Relaxed surfaces of Cr8O21 (P-1)

Miller indices refer to the conventional cell with roughly a = 5.5 Å, b = 6.7 Å, c = 12.3 Å, alpha = 74.9°, beta = 89.6°, gamma = 78.1°. A slab's termination, or an adsorbate's site, needn't be the most stable one. Unless it was free, the lattice is the bulk crystal's, which may come from another functional.

A (012) slab (32 Cr and 84 O atoms), relaxed in r2SCAN:
116
Lattice="10.6733 0 0 2.7324 15.1859 0 0 0 25.2316" pbc="T T F"
O 0.316 1.414 7.133
O 5.653 1.414 7.133
O 6.797 14.689 8.051
O 12.134 14.689 8.051
Cr 0.096 0.447 8.338
Cr 5.433 0.447 8.338
O 2.997 2.829 8.289
O 8.333 2.827 8.289
O 4.648 7.481 8.276
O 9.984 7.479 8.273
O 4.169 14.646 8.518
O 9.506 14.647 8.519
O 2.991 5.455 8.906
O 8.329 5.454 8.904
Cr 5.656 13.725 9.181
Cr 10.992 13.725 9.181
Cr 2.784 3.811 9.479
Cr 8.121 3.81 9.478
Cr 3.801 6.902 9.453
Cr 9.138 6.901 9.451
O 7.091 12.485 9.521
O 12.429 12.485 9.522
O 4.431 12.347 9.738
O 9.768 12.347 9.735
O 5.207 1.266 9.763
O 10.544 1.266 9.763
O 2.617 8.109 9.914
O 7.955 8.107 9.914
O 1.27 3.602 10.101
O 6.607 3.602 10.101
O 3.915 3.505 10.63
O 9.252 3.505 10.63
O 4.76 6.547 10.632
O 10.1 6.546 10.629
Cr 3.005 12.217 10.563
Cr 8.343 12.216 10.561
O 5.791 9.464 10.71
O 11.126 9.464 10.713
O 5.916 14.686 10.715
O 11.253 14.686 10.715
Cr 1.925 9.14 11.132
Cr 7.263 9.139 11.13
Cr 5.459 2.493 11.16
Cr 10.796 2.493 11.16
O 2.857 10.605 11.239
O 8.196 10.604 11.237
O 1.672 1.486 11.712
O 7.009 1.486 11.712
O 2.957 13.293 11.686
O 8.295 13.292 11.685
Cr 2.913 0.471 12.039
Cr 8.25 0.471 12.039
O 2.084 5.517 11.951
O 7.42 5.517 11.951
O 4.305 1.464 12.427
O 9.641 1.464 12.427
O 1.921 8.459 12.544
O 7.258 8.46 12.543
O 5.448 11.835 12.689
O 10.785 11.835 12.688
O 5.669 3.644 12.805
O 11.005 3.644 12.805
Cr 1.723 4.638 13.193
Cr 7.06 4.638 13.193
O 5.285 14.777 13.28
O 10.622 14.777 13.28
O 2.965 3.622 13.519
O 8.301 3.622 13.519
O 4.411 7.002 13.547
O 9.749 7.002 13.545
O 4.51 9.69 13.994
O 9.849 9.689 13.992
Cr 4.514 2.616 14.071
Cr 9.851 2.616 14.071
Cr 5.443 11.155 14.102
Cr 10.781 11.155 14.1
O 1.453 5.608 14.516
O 6.79 5.608 14.516
O 6.915 10.83 14.521
O 12.253 10.83 14.518
O 0.722 1.603 14.601
O 6.058 1.603 14.601
O 2.606 13.748 14.603
O 7.945 13.747 14.599
Cr 4.363 8.078 14.67
Cr 9.7 8.078 14.669
O 3.367 1.506 15.13
O 8.703 1.506 15.13
O 4.751 12.187 15.318
O 10.089 12.186 15.317
O 4.766 3.842 15.469
O 10.103 3.842 15.469
O 2.938 7.948 15.497
O 8.275 7.947 15.494
O 5.614 7.81 15.711
O 10.951 7.809 15.71
Cr 1.853 1.298 15.753
Cr 7.189 1.297 15.753
Cr 3.568 13.393 15.781
Cr 8.905 13.392 15.778
Cr 1.713 6.569 16.051
Cr 7.05 6.569 16.051
O 4.377 14.841 16.327
O 9.714 14.839 16.326
O 3.2 5.647 16.713
O 8.536 5.648 16.714
O 1.64 2.281 16.942
O 6.977 2.279 16.943
Cr 4.541 4.661 16.894
Cr 9.877 4.662 16.894
O 2.722 12.815 16.959
O 8.058 12.813 16.956
O 5.909 5.605 17.181
O 11.246 5.605 17.181
O 4.321 3.694 18.098
O 9.657 3.695 18.098

A (012) slab with OH added as an adsorbate (32 Cr, 1 H and 85 O atoms, net moment 1 μB), relaxed in r2SCAN with the first 58 atoms held:
118
Lattice="10.6733 0 0 2.7324 15.1859 0 0 0 25.2316" pbc="T T F"
O 0.316 1.414 5.883
O 5.653 1.414 5.883
O 6.797 14.689 6.801
O 12.134 14.689 6.801
O 2.997 2.829 7.039
O 8.333 2.827 7.039
O 4.648 7.481 7.026
O 9.984 7.479 7.023
Cr 0.096 0.447 7.088
Cr 5.433 0.447 7.088
O 4.169 14.646 7.268
O 9.506 14.647 7.269
O 2.991 5.455 7.656
O 8.329 5.454 7.654
Cr 5.656 13.725 7.931
Cr 10.992 13.725 7.931
Cr 2.784 3.811 8.229
Cr 8.121 3.81 8.228
Cr 3.801 6.902 8.203
Cr 9.138 6.901 8.201
O 7.091 12.485 8.271
O 12.429 12.485 8.272
O 5.207 1.266 8.513
O 10.544 1.266 8.513
O 4.431 12.347 8.488
O 9.768 12.347 8.485
O 2.617 8.109 8.664
O 7.955 8.107 8.664
O 1.27 3.602 8.851
O 6.607 3.602 8.851
Cr 3.005 12.217 9.313
Cr 8.343 12.216 9.311
O 3.915 3.505 9.38
O 9.252 3.505 9.38
O 4.76 6.547 9.382
O 10.1 6.546 9.379
O 5.791 9.464 9.46
O 11.126 9.464 9.463
O 5.916 14.686 9.465
O 11.253 14.686 9.465
Cr 5.459 2.493 9.91
Cr 10.796 2.493 9.91
Cr 1.925 9.14 9.882
Cr 7.263 9.139 9.88
O 2.857 10.605 9.989
O 8.196 10.604 9.987
O 2.957 13.293 10.436
O 8.295 13.292 10.435
O 1.672 1.486 10.462
O 7.009 1.486 10.462
O 2.084 5.517 10.701
O 7.42 5.517 10.701
Cr 2.913 0.471 10.789
Cr 8.25 0.471 10.789
O 4.305 1.464 11.177
O 9.641 1.464 11.177
O 1.921 8.459 11.294
O 7.258 8.46 11.293
O 5.486 11.83 11.435
O 10.8 11.865 11.4
O 5.677 3.643 11.563
O 10.999 3.642 11.552
Cr 1.722 4.625 11.933
Cr 7.066 4.664 11.97
O 5.285 14.774 12.028
O 10.621 14.776 12.03
O 2.958 3.602 12.237
O 4.398 6.942 12.172
O 8.31 3.634 12.298
O 9.779 6.979 12.251
O 4.526 9.632 12.633
O 9.888 9.68 12.648
Cr 4.517 2.621 12.806
Cr 9.847 2.606 12.817
Cr 5.433 11.11 12.826
Cr 10.796 11.157 12.798
O 12.27 10.841 13.218
O 0.724 1.571 13.326
O 1.465 5.576 13.274
O 6.809 5.63 13.268
Cr 4.379 8.017 13.296
O 6.891 10.787 13.294
O 2.587 13.724 13.324
O 7.931 13.72 13.34
O 6.054 1.611 13.36
Cr 9.738 8.079 13.352
O 3.366 1.511 13.878
O 8.702 1.499 13.881
O 4.685 12.099 14.042
O 10.083 12.155 14.029
O 4.725 3.88 14.175
O 2.975 7.896 14.156
O 8.32 7.991 14.177
O 10.178 3.779 14.25
O 5.641 7.735 14.308
O 10.985 7.823 14.401
Cr 1.851 1.257 14.477
Cr 7.188 1.282 14.501
Cr 3.546 13.354 14.498
Cr 8.906 13.366 14.506
Cr 1.736 6.569 14.779
Cr 7.092 6.695 15.013
O 4.402 14.779 15.016
O 9.717 14.811 15.049
O 8.529 5.625 15.285
O 3.187 5.655 15.509
Cr 4.53 4.65 15.628
Cr 9.884 4.666 15.609
O 1.609 2.205 15.69
O 6.98 2.241 15.71
O 2.691 12.814 15.689
O 8.075 12.782 15.693
O 5.913 5.543 15.922
O 11.212 5.645 15.911
H 7.733 8.449 16.337
O 7.173 7.667 16.469
O 4.322 3.631 16.792
O 9.615 3.769 16.855

A (012) slab with OH added as an adsorbate (32 Cr, 1 H and 85 O atoms, net moment 1 μB), relaxed in r2SCAN with the first 58 atoms held:
118
Lattice="10.6733 0 0 2.7324 15.1859 0 0 0 25.2316" pbc="T T F"
O 0.316 1.414 5.883
O 5.653 1.414 5.883
O 6.797 14.689 6.801
O 12.134 14.689 6.801
O 2.997 2.829 7.039
O 8.333 2.827 7.039
O 4.648 7.481 7.026
O 9.984 7.479 7.023
Cr 0.096 0.447 7.088
Cr 5.433 0.447 7.088
O 4.169 14.646 7.268
O 9.506 14.647 7.269
O 2.991 5.455 7.656
O 8.329 5.454 7.654
Cr 5.656 13.725 7.931
Cr 10.992 13.725 7.931
Cr 2.784 3.811 8.229
Cr 8.121 3.81 8.228
Cr 3.801 6.902 8.203
Cr 9.138 6.901 8.201
O 7.091 12.485 8.271
O 12.429 12.485 8.272
O 5.207 1.266 8.513
O 10.544 1.266 8.513
O 4.431 12.347 8.488
O 9.768 12.347 8.485
O 2.617 8.109 8.664
O 7.955 8.107 8.664
O 1.27 3.602 8.851
O 6.607 3.602 8.851
Cr 3.005 12.217 9.313
Cr 8.343 12.216 9.311
O 3.915 3.505 9.38
O 9.252 3.505 9.38
O 4.76 6.547 9.382
O 10.1 6.546 9.379
O 5.791 9.464 9.46
O 11.126 9.464 9.463
O 5.916 14.686 9.465
O 11.253 14.686 9.465
Cr 5.459 2.493 9.91
Cr 10.796 2.493 9.91
Cr 1.925 9.14 9.882
Cr 7.263 9.139 9.88
O 2.857 10.605 9.989
O 8.196 10.604 9.987
O 2.957 13.293 10.436
O 8.295 13.292 10.435
O 1.672 1.486 10.462
O 7.009 1.486 10.462
O 2.084 5.517 10.701
O 7.42 5.517 10.701
Cr 2.913 0.471 10.789
Cr 8.25 0.471 10.789
O 4.305 1.464 11.177
O 9.641 1.464 11.177
O 1.921 8.459 11.294
O 7.258 8.46 11.293
O 5.543 11.754 11.341
O 10.842 11.829 11.475
O 5.645 3.634 11.551
O 10.995 3.645 11.555
Cr 1.712 4.629 11.933
Cr 7.067 4.631 11.95
O 5.284 14.78 12.033
O 10.628 14.777 12.034
O 2.947 3.605 12.243
O 8.306 3.568 12.233
O 9.794 6.984 12.189
O 9.866 9.653 12.697
Cr 4.511 2.628 12.795
Cr 9.823 2.62 12.821
Cr 5.661 11.242 12.818
Cr 10.774 11.131 12.875
O 4.604 9.877 13.019
O 7.146 10.854 13.131
O 6.826 5.55 13.241
O 1.456 5.583 13.275
Cr 9.668 8.035 13.328
O 7.955 13.782 13.284
O 0.709 1.606 13.382
O 6.046 1.624 13.364
O 12.226 10.81 13.364
O 2.739 13.618 13.481
O 3.351 1.533 13.89
O 8.692 1.513 13.901
O 8.183 7.905 14.047
O 5.171 12.462 13.963
O 10.023 12.146 14.069
O 4.716 3.902 14.173
O 10.068 3.863 14.226
O 2.822 8.039 14.175
Cr 4.313 8.707 14.304
O 5.553 7.616 14.364
O 10.854 7.741 14.431
Cr 1.846 1.346 14.533
Cr 7.174 1.297 14.51
Cr 8.87 13.401 14.49
Cr 3.825 13.378 14.575
Cr 1.692 6.576 14.784
O 9.702 14.824 15.053
Cr 7.094 6.873 15.229
O 4.387 14.903 15.19
O 8.55 5.766 15.423
O 3.245 5.762 15.458
Cr 4.548 4.718 15.593
Cr 9.849 4.706 15.627
O 7.97 12.854 15.645
O 6.958 2.254 15.72
O 1.64 2.372 15.688
O 3.204 12.512 15.735
O 4.358 9.661 15.755
H 3.926 10.536 15.752
O 5.99 5.561 15.897
O 11.255 5.589 15.926
O 7.184 7.802 16.45
O 4.303 3.732 16.776
O 9.581 3.76 16.836

A (012) slab (32 Cr and 84 O atoms), relaxed in HSE06+D4 with the first 58 atoms held:
116
Lattice="10.6733 0 0 2.7324 15.1859 0 0 0 25.2316" pbc="T T F"
O 0.316 1.414 5.883
O 5.653 1.414 5.883
O 6.797 14.689 6.801
O 12.134 14.689 6.801
O 2.997 2.829 7.039
O 8.333 2.827 7.039
O 4.648 7.481 7.026
O 9.984 7.479 7.023
Cr 0.096 0.447 7.088
Cr 5.433 0.447 7.088
O 4.169 14.646 7.268
O 9.506 14.647 7.269
O 2.991 5.455 7.656
O 8.329 5.454 7.654
Cr 5.656 13.725 7.931
Cr 10.992 13.725 7.931
Cr 2.784 3.811 8.229
Cr 8.121 3.81 8.228
Cr 3.801 6.902 8.203
Cr 9.138 6.901 8.201
O 7.091 12.485 8.271
O 12.429 12.485 8.272
O 5.207 1.266 8.513
O 10.544 1.266 8.513
O 4.431 12.347 8.488
O 9.768 12.347 8.485
O 2.617 8.109 8.664
O 7.955 8.107 8.664
O 1.27 3.602 8.851
O 6.607 3.602 8.851
Cr 3.005 12.217 9.313
Cr 8.343 12.216 9.311
O 3.915 3.505 9.38
O 9.252 3.505 9.38
O 4.76 6.547 9.382
O 10.1 6.546 9.379
O 5.791 9.464 9.46
O 11.126 9.464 9.463
O 5.916 14.686 9.465
O 11.253 14.686 9.465
Cr 5.459 2.493 9.91
Cr 10.796 2.493 9.91
Cr 1.925 9.14 9.882
Cr 7.263 9.139 9.88
O 2.857 10.605 9.989
O 8.196 10.604 9.987
O 2.957 13.293 10.436
O 8.295 13.292 10.435
O 1.672 1.486 10.462
O 7.009 1.486 10.462
O 2.084 5.517 10.701
O 7.42 5.517 10.701
Cr 2.913 0.471 10.789
Cr 8.25 0.471 10.789
O 4.305 1.464 11.177
O 9.641 1.464 11.177
O 1.921 8.459 11.294
O 7.258 8.46 11.293
O 5.452 11.833 11.431
O 10.789 11.833 11.43
O 5.674 3.659 11.54
O 11.011 3.659 11.54
Cr 1.719 4.642 11.92
Cr 7.056 4.642 11.92
O 5.292 14.788 12.008
O 10.629 14.788 12.008
O 2.945 3.643 12.237
O 8.282 3.643 12.237
O 4.432 7.054 12.244
O 9.769 7.053 12.242
O 4.501 9.707 12.713
O 9.839 9.707 12.71
Cr 4.509 2.635 12.795
Cr 9.846 2.635 12.795
Cr 5.421 11.166 12.827
Cr 10.759 11.166 12.825
O 1.444 5.6 13.218
O 6.781 5.6 13.218
O 0.733 1.624 13.348
O 6.07 1.624 13.348
O 6.869 10.85 13.264
O 12.207 10.85 13.261
O 2.622 13.788 13.282
O 7.962 13.787 13.279
Cr 4.371 8.097 13.37
Cr 9.708 8.096 13.368
O 3.346 1.523 13.874
O 8.683 1.523 13.874
O 4.711 12.204 14.012
O 10.049 12.202 14.012
O 4.749 3.868 14.2
O 10.085 3.868 14.2
O 2.962 7.946 14.173
O 8.298 7.946 14.17
O 5.605 7.836 14.395
O 10.941 7.836 14.394
Cr 1.849 1.308 14.478
Cr 7.186 1.308 14.478
Cr 3.549 13.424 14.459
Cr 8.887 13.423 14.457
Cr 1.712 6.573 14.773
Cr 7.049 6.574 14.772
O 4.369 14.847 15.017
O 9.706 14.846 15.015
O 3.193 5.644 15.45
O 8.53 5.645 15.451
Cr 4.527 4.676 15.607
Cr 9.864 4.676 15.608
O 2.682 12.866 15.607
O 8.018 12.864 15.603
O 6.977 2.25 15.674
O 1.641 2.252 15.673
O 5.876 5.614 15.886
O 11.213 5.615 15.887
O 4.325 3.708 16.791
O 9.662 3.708 16.791

A (012) slab with OH added as an adsorbate (32 Cr, 1 H and 85 O atoms, net moment 1 μB), relaxed in HSE06+D4 with the first 58 atoms held:
118
Lattice="10.6733 0 0 2.7324 15.1859 0 0 0 25.2316" pbc="T T F"
O 0.316 1.414 5.883
O 5.653 1.414 5.883
O 6.797 14.689 6.801
O 12.134 14.689 6.801
O 2.997 2.829 7.039
O 8.333 2.827 7.039
O 4.648 7.481 7.026
O 9.984 7.479 7.023
Cr 0.096 0.447 7.088
Cr 5.433 0.447 7.088
O 4.169 14.646 7.268
O 9.506 14.647 7.269
O 2.991 5.455 7.656
O 8.329 5.454 7.654
Cr 5.656 13.725 7.931
Cr 10.992 13.725 7.931
Cr 2.784 3.811 8.229
Cr 8.121 3.81 8.228
Cr 3.801 6.902 8.203
Cr 9.138 6.901 8.201
O 7.091 12.485 8.271
O 12.429 12.485 8.272
O 5.207 1.266 8.513
O 10.544 1.266 8.513
O 4.431 12.347 8.488
O 9.768 12.347 8.485
O 2.617 8.109 8.664
O 7.955 8.107 8.664
O 1.27 3.602 8.851
O 6.607 3.602 8.851
Cr 3.005 12.217 9.313
Cr 8.343 12.216 9.311
O 3.915 3.505 9.38
O 9.252 3.505 9.38
O 4.76 6.547 9.382
O 10.1 6.546 9.379
O 5.791 9.464 9.46
O 11.126 9.464 9.463
O 5.916 14.686 9.465
O 11.253 14.686 9.465
Cr 5.459 2.493 9.91
Cr 10.796 2.493 9.91
Cr 1.925 9.14 9.882
Cr 7.263 9.139 9.88
O 2.857 10.605 9.989
O 8.196 10.604 9.987
O 2.957 13.293 10.436
O 8.295 13.292 10.435
O 1.672 1.486 10.462
O 7.009 1.486 10.462
O 2.084 5.517 10.701
O 7.42 5.517 10.701
Cr 2.913 0.471 10.789
Cr 8.25 0.471 10.789
O 4.305 1.464 11.177
O 9.641 1.464 11.177
O 1.921 8.459 11.294
O 7.258 8.46 11.293
O 5.472 11.835 11.428
O 10.811 11.863 11.395
O 5.68 3.658 11.548
O 11.003 3.659 11.537
Cr 1.718 4.631 11.91
Cr 7.061 4.667 11.946
O 5.292 14.784 12.006
O 10.628 14.786 12.007
O 4.402 6.996 12.118
O 2.938 3.623 12.203
O 9.81 7.025 12.185
O 8.292 3.661 12.28
O 4.507 9.653 12.602
O 9.872 9.693 12.606
Cr 4.512 2.644 12.78
Cr 9.842 2.625 12.79
Cr 5.394 11.128 12.801
Cr 10.76 11.167 12.776
O 1.46 5.572 13.225
O 6.793 5.63 13.218
Cr 4.386 8.037 13.246
O 12.203 10.863 13.237
O 0.739 1.596 13.322
Cr 9.748 8.091 13.289
O 6.829 10.819 13.287
O 2.59 13.779 13.26
O 7.933 13.782 13.261
O 6.068 1.642 13.367
O 3.347 1.536 13.879
O 8.685 1.522 13.884
O 4.625 12.118 13.985
O 10.006 12.164 13.967
O 3.009 7.892 14.103
O 8.342 7.963 14.093
O 10.174 3.797 14.239
O 4.693 3.92 14.154
O 5.65 7.758 14.22
O 10.98 7.852 14.323
Cr 3.518 13.395 14.43
Cr 8.868 13.405 14.427
Cr 1.849 1.273 14.454
Cr 7.187 1.293 14.481
Cr 1.735 6.581 14.75
Cr 7.093 6.694 14.948
O 4.397 14.791 14.951
O 9.712 14.814 14.976
O 8.498 5.6 15.239
O 3.168 5.654 15.512
Cr 4.516 4.681 15.588
Cr 9.865 4.685 15.566
O 2.645 12.884 15.596
O 8.006 12.853 15.583
O 1.604 2.179 15.673
O 6.983 2.199 15.706
O 5.881 5.582 15.854
O 11.158 5.676 15.859
H 7.763 8.444 16.237
O 7.182 7.682 16.367
O 4.351 3.664 16.736
O 9.617 3.797 16.799

A (012) slab with H added as an adsorbate (32 Cr, 1 H and 84 O atoms, net moment 1 μB), relaxed in r2SCAN+U with the first 34 atoms held:
117
Lattice="10.6858 0 0 2.7568 15.219 0 0 0 25.2694" pbc="T T F"
O 0.323 1.401 5.893
O 5.666 1.399 5.891
O 6.817 14.722 6.799
O 12.16 14.723 6.799
O 8.351 2.842 7.05
O 4.661 7.478 7.041
O 10.018 7.474 7.046
Cr 0.088 0.437 7.097
Cr 5.43 0.436 7.096
O 3.004 2.836 7.052
O 4.172 14.658 7.289
O 9.514 14.658 7.29
O 2.996 5.459 7.672
O 8.344 5.464 7.675
Cr 5.681 13.738 7.935
Cr 11.024 13.737 7.934
Cr 2.78 3.815 8.242
Cr 8.125 3.818 8.242
Cr 3.813 6.902 8.219
Cr 9.163 6.904 8.222
O 7.135 12.49 8.271
O 12.478 12.489 8.268
O 5.195 1.263 8.513
O 10.538 1.262 8.515
O 4.46 12.338 8.511
O 9.804 12.337 8.509
O 2.634 8.113 8.682
O 7.987 8.12 8.679
O 1.261 3.609 8.844
O 6.605 3.609 8.842
O 4.772 6.544 9.398
O 10.117 6.545 9.405
O 5.814 9.47 9.466
O 11.151 9.469 9.469
Cr 3.029 12.218 9.32
Cr 8.374 12.222 9.321
O 3.899 3.509 9.4
O 9.24 3.507 9.403
O 5.955 14.695 9.497
O 11.298 14.69 9.5
Cr 5.46 2.488 9.922
Cr 10.8 2.486 9.926
Cr 1.936 9.146 9.894
Cr 7.285 9.149 9.893
O 2.869 10.611 10.002
O 8.214 10.616 10.008
O 2.977 13.293 10.445
O 8.325 13.303 10.44
O 1.685 1.476 10.467
O 7.033 1.477 10.463
O 2.049 5.541 10.737
Cr 2.92 0.459 10.803
Cr 8.262 0.456 10.806
O 7.412 5.537 10.75
O 4.313 1.442 11.193
O 9.658 1.437 11.202
O 1.929 8.469 11.308
O 7.276 8.469 11.305
O 5.468 11.819 11.479
O 10.788 11.82 11.489
O 10.993 3.644 11.569
O 5.657 3.655 11.566
Cr 1.705 4.624 11.956
Cr 7.057 4.624 11.969
O 5.306 14.81 12.05
O 10.644 14.81 12.053
O 2.938 3.586 12.218
O 8.289 3.587 12.246
O 4.46 6.989 12.301
O 9.785 7.013 12.321
Cr 4.505 2.63 12.828
Cr 9.847 2.611 12.842
O 4.54 9.673 12.787
O 9.853 9.691 12.826
Cr 5.451 11.148 12.895
Cr 10.784 11.157 12.91
O 1.47 5.53 13.322
O 6.805 5.539 13.328
O 6.921 10.845 13.338
O 12.258 10.845 13.336
O 2.64 13.8 13.343
O 0.737 1.636 13.439
O 6.073 1.626 13.374
Cr 4.382 8.048 13.439
O 7.96 13.771 13.351
Cr 9.711 8.063 13.47
O 3.377 1.484 13.919
O 8.708 1.498 13.935
O 4.73 12.188 14.095
O 10.089 12.209 14.11
O 4.673 3.854 14.249
O 10.053 3.882 14.227
O 2.941 7.909 14.227
O 8.276 7.905 14.267
Cr 7.183 1.299 14.533
O 5.599 7.758 14.51
O 10.944 7.783 14.522
Cr 3.574 13.423 14.535
Cr 8.903 13.423 14.546
Cr 1.878 1.287 14.556
Cr 1.726 6.54 14.858
Cr 7.056 6.523 14.877
O 4.417 14.857 15.089
O 9.71 14.87 15.093
O 8.541 5.637 15.616
O 6.957 2.273 15.729
Cr 9.875 4.628 15.694
Cr 4.487 4.653 15.698
O 3.193 5.725 15.683
O 2.696 12.877 15.704
O 8.039 12.858 15.718
O 1.733 2.246 15.795
O 5.894 5.515 15.982
O 11.259 5.536 15.981
H 3.316 3.042 16.85
O 9.692 3.598 16.855
O 4.168 3.504 16.954

A (012) slab with H added as an adsorbate (32 Cr, 1 H and 84 O atoms, net moment 1 μB), relaxed in r2SCAN+U with the first 34 atoms held:
117
Lattice="10.6858 0 0 2.7568 15.219 0 0 0 25.2694" pbc="T T F"
O 0.323 1.401 5.893
O 5.666 1.399 5.891
O 6.817 14.722 6.799
O 12.16 14.723 6.799
O 8.351 2.842 7.05
O 4.661 7.478 7.041
O 10.018 7.474 7.046
Cr 0.088 0.437 7.097
Cr 5.43 0.436 7.096
O 3.004 2.836 7.052
O 4.172 14.658 7.289
O 9.514 14.658 7.29
O 2.996 5.459 7.672
O 8.344 5.464 7.675
Cr 5.681 13.738 7.935
Cr 11.024 13.737 7.934
Cr 2.78 3.815 8.242
Cr 8.125 3.818 8.242
Cr 3.813 6.902 8.219
Cr 9.163 6.904 8.222
O 7.135 12.49 8.271
O 12.478 12.489 8.268
O 5.195 1.263 8.513
O 10.538 1.262 8.515
O 4.46 12.338 8.511
O 9.804 12.337 8.509
O 2.634 8.113 8.682
O 7.987 8.12 8.679
O 1.261 3.609 8.844
O 6.605 3.609 8.842
O 4.772 6.544 9.398
O 10.117 6.545 9.405
O 5.814 9.47 9.466
O 11.151 9.469 9.469
Cr 3.029 12.218 9.32
Cr 8.374 12.222 9.321
O 3.899 3.508 9.402
O 9.242 3.507 9.403
O 5.955 14.692 9.499
O 11.304 14.697 9.494
Cr 5.461 2.489 9.924
Cr 10.804 2.487 9.924
Cr 1.935 9.144 9.894
Cr 7.284 9.148 9.893
O 2.869 10.609 10.003
O 8.213 10.615 10.008
O 2.977 13.293 10.445
O 8.323 13.301 10.442
O 1.683 1.474 10.464
O 7.03 1.473 10.464
O 2.111 5.476 10.705
O 7.437 5.494 10.714
Cr 2.92 0.46 10.804
Cr 8.265 0.458 10.801
O 9.655 1.447 11.2
O 4.302 1.457 11.192
O 1.925 8.463 11.306
O 7.272 8.465 11.304
O 10.797 11.846 11.472
O 5.472 11.851 11.462
O 5.675 3.646 11.575
O 11.027 3.634 11.574
Cr 1.722 4.635 11.965
Cr 7.067 4.636 11.967
O 10.654 14.803 12.044
O 5.313 14.816 12.056
O 8.299 3.615 12.311
O 4.413 7.024 12.307
O 2.961 3.646 12.374
O 9.716 7.009 12.356
Cr 4.533 2.611 12.85
Cr 9.865 2.606 12.847
O 4.502 9.713 12.754
O 9.839 9.699 12.76
Cr 5.451 11.165 12.871
Cr 10.784 11.153 12.879
O 1.389 5.655 13.226
O 6.097 1.548 13.337
O 6.785 5.638 13.258
O 6.916 10.825 13.301
O 12.253 10.819 13.302
O 0.757 1.61 13.408
Cr 4.359 8.098 13.432
O 7.958 13.745 13.377
O 2.634 13.78 13.374
Cr 9.687 8.098 13.469
O 3.394 1.481 13.941
O 8.734 1.467 13.919
O 4.76 12.202 14.091
O 10.092 12.177 14.104
O 4.959 3.742 14.289
O 10.116 3.834 14.258
O 2.937 7.96 14.257
O 8.278 7.981 14.313
Cr 7.207 1.254 14.505
O 5.603 7.841 14.476
O 10.947 7.847 14.497
Cr 1.882 1.284 14.551
Cr 3.591 13.416 14.552
Cr 8.917 13.392 14.558
Cr 1.699 6.575 14.801
Cr 7.031 6.574 14.845
O 9.744 14.832 15.09
O 4.417 14.858 15.102
O 3.175 5.57 15.38
O 8.518 5.619 15.508
Cr 4.547 4.644 15.63
O 6.968 2.237 15.689
Cr 9.874 4.656 15.676
O 2.739 12.849 15.731
O 8.067 12.83 15.743
O 1.696 2.255 15.77
O 11.236 5.608 15.95
O 5.842 5.655 15.984
O 9.679 3.686 16.885
H 3.305 3.287 17.009
O 4.234 3.571 16.963

A (012) slab with H added as an adsorbate (32 Cr, 1 H and 84 O atoms, net moment 1 μB), relaxed in r2SCAN+U with the first 34 atoms held:
117
Lattice="10.6858 0 0 2.7568 15.219 0 0 0 25.2694" pbc="T T F"
O 0.323 1.401 5.893
O 5.666 1.399 5.891
O 6.817 14.722 6.799
O 12.16 14.723 6.799
O 8.351 2.842 7.05
O 4.661 7.478 7.041
O 10.018 7.474 7.046
Cr 0.088 0.437 7.097
Cr 5.43 0.436 7.096
O 3.004 2.836 7.052
O 4.172 14.658 7.289
O 9.514 14.658 7.29
O 2.996 5.459 7.672
O 8.344 5.464 7.675
Cr 5.681 13.738 7.935
Cr 11.024 13.737 7.934
Cr 2.78 3.815 8.242
Cr 8.125 3.818 8.242
Cr 3.813 6.902 8.219
Cr 9.163 6.904 8.222
O 7.135 12.49 8.271
O 12.478 12.489 8.268
O 5.195 1.263 8.513
O 10.538 1.262 8.515
O 4.46 12.338 8.511
O 9.804 12.337 8.509
O 2.634 8.113 8.682
O 7.987 8.12 8.679
O 1.261 3.609 8.844
O 6.605 3.609 8.842
O 4.772 6.544 9.398
O 10.117 6.545 9.405
O 5.814 9.47 9.466
O 11.151 9.469 9.469
Cr 3.03 12.217 9.321
Cr 8.374 12.221 9.321
O 3.899 3.507 9.402
O 9.241 3.511 9.404
O 5.954 14.697 9.49
O 11.299 14.691 9.5
Cr 5.46 2.484 9.918
Cr 10.801 2.488 9.922
Cr 1.936 9.146 9.897
Cr 7.284 9.151 9.894
O 2.871 10.61 10.001
O 8.222 10.614 10.002
O 2.981 13.291 10.448
O 8.327 13.299 10.444
O 1.683 1.475 10.465
O 7.028 1.473 10.463
O 2.064 5.537 10.749
Cr 2.911 0.45 10.8
Cr 8.262 0.456 10.805
O 7.389 5.554 10.773
O 4.313 1.432 11.19
O 9.654 1.445 11.197
O 1.926 8.472 11.311
O 7.277 8.475 11.309
O 5.536 11.744 11.508
O 10.841 11.84 11.509
O 5.657 3.639 11.572
O 11.005 3.651 11.572
Cr 1.716 4.627 11.97
Cr 7.046 4.617 11.975
O 5.293 14.793 12.037
O 10.653 14.813 12.056
O 2.947 3.586 12.235
O 8.292 3.595 12.232
O 9.82 7.048 12.259
O 4.436 7.031 12.375
Cr 4.493 2.583 12.819
Cr 9.85 2.614 12.833
O 9.865 9.71 12.828
Cr 10.806 11.181 12.931
O 4.56 9.684 12.96
Cr 5.515 11.151 12.963
O 1.482 5.544 13.332
O 0.713 1.606 13.385
O 6.067 1.612 13.387
O 6.793 5.498 13.361
Cr 9.727 8.077 13.424
O 12.265 10.843 13.382
O 7.973 13.808 13.39
O 6.975 10.845 13.451
O 2.576 13.743 13.451
Cr 4.4 8.058 13.55
O 3.36 1.458 13.889
O 8.697 1.522 13.938
O 10.094 12.239 14.12
O 4.776 12.255 14.104
O 4.667 3.835 14.243
O 10.054 3.894 14.227
O 8.278 7.89 14.214
O 2.94 7.928 14.341
Cr 1.845 1.29 14.531
O 10.945 7.775 14.491
Cr 7.183 1.328 14.553
O 5.617 7.71 14.635
Cr 3.579 13.409 14.604
Cr 8.923 13.454 14.577
Cr 7.108 6.547 14.849
Cr 1.718 6.566 14.861
O 4.38 14.895 15.125
O 9.736 14.915 15.127
O 3.222 5.659 15.607
O 1.669 2.302 15.707
O 6.956 2.344 15.727
Cr 4.432 4.53 15.717
Cr 9.897 4.621 15.704
O 8.536 5.623 15.668
O 2.79 12.826 15.822
O 8.069 12.897 15.76
O 11.259 5.549 15.994
O 6.004 5.422 16.105
H 6.643 4.815 16.516
O 4.212 3.531 16.892
O 9.714 3.581 16.857
